Relaxed crystal structures

MgV2S3 (R-3c), relaxed in r2SCAN:
{"group": "R-3c", "cell": {"a": 6.17, "c": 17.891}, "sites": [["Mg", "6b", 0, 0, 0], ["V", "12c", 0, 0, 0.3322], ["S", "18e", 0.3317, 0, 0.25]]}

Mg2V3S5 (C2/c), relaxed in r2SCAN:
{"group": "I2/a", "cell": {"a": 15.471, "b": 6.2, "c": 6.969, "beta": 98.02}, "sites": [["V", "4a", 0, 0, 0], ["V", "8f", 0.2012, 0.0012, 0.8037], ["Mg", "8f", 0.1002, 0.0001, 0.4009], ["S", "8f", 0.051, 0.3326, 0.2033], ["S", "8f", 0.1505, 0.6671, 0.5995], ["S", "4e", 0.25, 0.3322, 0]]}

MgV2S3 (R-3c), relaxed in PBEsol:
{"group": "R-3c", "cell": {"a": 5.961, "c": 17.712}, "sites": [["Mg", "6b", 0, 0, 0], ["V", "12c", 0, 0, 0.3322], ["S", "18e", 0.3289, 0, 0.25]]}

MgV2S3 (P63/mmc), relaxed in r2SCAN:
{"group": "P6_3/mmc", "cell": {"a": 3.594, "c": 17.695}, "sites": [["Mg", "2a", 0, 0, 0], ["V", "4f", "2/3", "1/3", 0.1701], ["S", "4f", "1/3", "2/3", 0.0864], ["S", "2b", 0, 0, 0.25]]}

Mg2V3S5 (C2/m), relaxed in r2SCAN:
{"group": "C2/m", "cell": {"a": 13.493, "b": 3.562, "c": 13.829, "beta": 92.02}, "sites": [["V", "2a", 0, 0, 0], ["V", "2c", 0, 0, 0.5], ["V", "4i", 0.4023, 0, 0.2026], ["V", "4i", 0.5968, 0, 0.2982], ["Mg", "4i", 0.2002, 0, 0.0996], ["Mg", "4i", 0.7997, 0, 0.3996], ["S", "4i", 0.0324, 0, 0.1821], ["S", "4i", 0.436, 0, 0.3838], ["S", "4i", 0.8372, 0, 0.5854], ["S", "4i", 0.2325, 0, 0.7824], ["S", "4i", 0.6302, 0, 0.9798]]}

Al2V3S6 (P-31c), relaxed in r2SCAN:
{"group": "P-31c", "cell": {"a": 6.073, "c": 11.459}, "sites": [["Al", "2a", 0, 0, 0.25], ["Al", "2c", "1/3", "2/3", 0.25], ["V", "2b", 0, 0, 0], ["V", "4f", "1/3", "2/3", 0.9873], ["S", "12i", 0.3256, 0.9888, 0.1296]]}

CaV2S3 (R-3c), relaxed in r2SCAN:
{"group": "R-3c", "cell": {"a": 6.333, "c": 18.828}, "sites": [["Ca", "6b", 0, 0, 0], ["V", "12c", 0, 0, 0.3332], ["S", "18e", 0.3135, 0, 0.25]]}

MnV2S3 (R-3c), relaxed in r2SCAN:
{"group": "R-3c", "cell": {"a": 6.132, "c": 17.815}, "sites": [["Mn", "6b", 0, 0, 0], ["V", "12c", 0, 0, 0.3332], ["S", "18e", 0.331, 0, 0.25]]}

Mg2V3S5 (P-3m1), relaxed in r2SCAN:
{"group": "P-3m1", "cell": {"a": 3.604, "c": 14.734}, "sites": [["V", "1a", 0, 0, 0], ["V", "2c", 0, 0, 0.1933], ["Mg", "2d", "1/3", "2/3", 0.3971], ["S", "2d", "1/3", "2/3", 0.0972], ["S", "2d", "2/3", "1/3", 0.2934], ["S", "1b", 0, 0, 0.5]]}

Mg2V3S5 (P-6m2), relaxed in r2SCAN:
{"group": "P-6m2", "cell": {"a": 3.601, "c": 29.471}, "sites": [["V", "2g", 0, 0, 0.0487], ["V", "2g", 0, 0, 0.1461], ["V", "2g", 0, 0, 0.2428], ["Mg", "2h", "1/3", "2/3", 0.3447], ["Mg", "2i", "2/3", "1/3", 0.4475], ["S", "1c", "1/3", "2/3", 0], ["S", "2i", "2/3", "1/3", 0.0974], ["S", "2h", "1/3", "2/3", 0.1948], ["S", "2i", "2/3", "1/3", 0.2929], ["S", "2g", 0, 0, 0.3962], ["S", "1d", "1/3", "2/3", 0.5]]}
